Relaxed structures from a DFT study of GaI3 adsorbed on hydroxylated α-Al2O3(0001), with 15.3 bridging OH per nm²

They can include metastable forms and reference structures, such as a clean host or a free molecule. Learned potentials proposed many of the starting structures, and made any amorphous part.

The free adsorbate (GaI3), relaxed in r2SCAN+rVV10:
4
GaI3
Ga 0 0 -0.002
I -2.34 -0.759 -0.038
I 1.275 -0.066 2.102
I 1.064 0.824 -2.062
